Relaxed structures from a DFT study of gaseous Ru(OAc)3; name: tris(acetato)ruthenium

They can include metastable forms and fragments. An ion may have rearranged or come apart. Learned potentials proposed many of the starting structures.

The neutral form of Ru(OAc)3 (6 C, 9 H, 6 O and 1 Ru atoms, doublet), relaxed in ωB97X-D3(BJ):
22
pbc="F F F"
Ru 0.018 -0.012 0.013
O 1.696 -0.778 -0.915
C 1.569 0.063 -1.863
C 2.496 0.081 -3.037
O 0.587 0.869 -1.765
H 2.113 -0.627 -3.79
H 3.499 -0.245 -2.733
H 2.525 1.084 -3.482
O 1.33 0.68 1.449
C 0.856 -0.144 2.296
C 1.338 -0.194 3.711
O -0.077 -0.902 1.873
H 2.385 0.133 3.767
H 0.723 0.495 4.311
H 1.22 -1.208 4.115
O -1.828 0.783 0.486
C -2.381 0.053 -0.4
C -3.848 0.123 -0.684
O -1.604 -0.719 -1.051
H -4.206 -0.841 -1.068
H -4.015 0.891 -1.456
H -4.397 0.414 0.221

The cation of Ru(OAc)3 (6 C, 9 H, 6 O and 1 Ru atoms, charge +1, triplet), relaxed in ωB97X-D3(BJ):
22
pbc="F F F"
Ru 0.076 0.011 -0.06
O 1.578 -0.862 -1.033
C 1.604 0.099 -1.894
C 2.525 0.133 -3.049
O 0.721 1.009 -1.658
H 2.045 -0.424 -3.872
H 3.467 -0.37 -2.796
H 2.689 1.169 -3.373
O 1.195 0.688 1.395
C 0.746 -0.203 2.244
C 1.202 -0.241 3.65
O -0.101 -0.989 1.73
H 2.301 -0.3 3.671
H 0.909 0.702 4.138
H 0.756 -1.096 4.173
O -1.708 0.889 0.466
C -2.315 0.122 -0.336
C -3.777 0.105 -0.558
O -1.51 -0.693 -0.97
H -4.165 -0.883 -0.266
H -3.979 0.239 -1.632
H -4.26 0.895 0.03

The anion of Ru(OAc)3 (6 C, 9 H, 6 O and 1 Ru atoms, charge -1, singlet), relaxed in ωB97X-D3(BJ):
22
pbc="F F F"
Ru 0.023 -0.012 0.016
O 1.756 -0.802 -1
C 1.615 0.071 -1.906
C 2.547 0.084 -3.1
O 0.672 0.911 -1.825
H 2.136 -0.581 -3.877
H 3.54 -0.291 -2.814
H 2.623 1.099 -3.516
O 1.347 0.711 1.56
C 0.875 -0.148 2.36
C 1.351 -0.194 3.797
O -0.022 -0.948 1.962
H 2.382 0.181 3.871
H 0.7 0.454 4.406
H 1.283 -1.218 4.19
O -1.924 0.813 0.454
C -2.437 0.049 -0.415
C -3.92 0.121 -0.712
O -1.698 -0.754 -1.056
H -4.288 -0.854 -1.061
H -4.086 0.86 -1.513
H -4.474 0.447 0.18
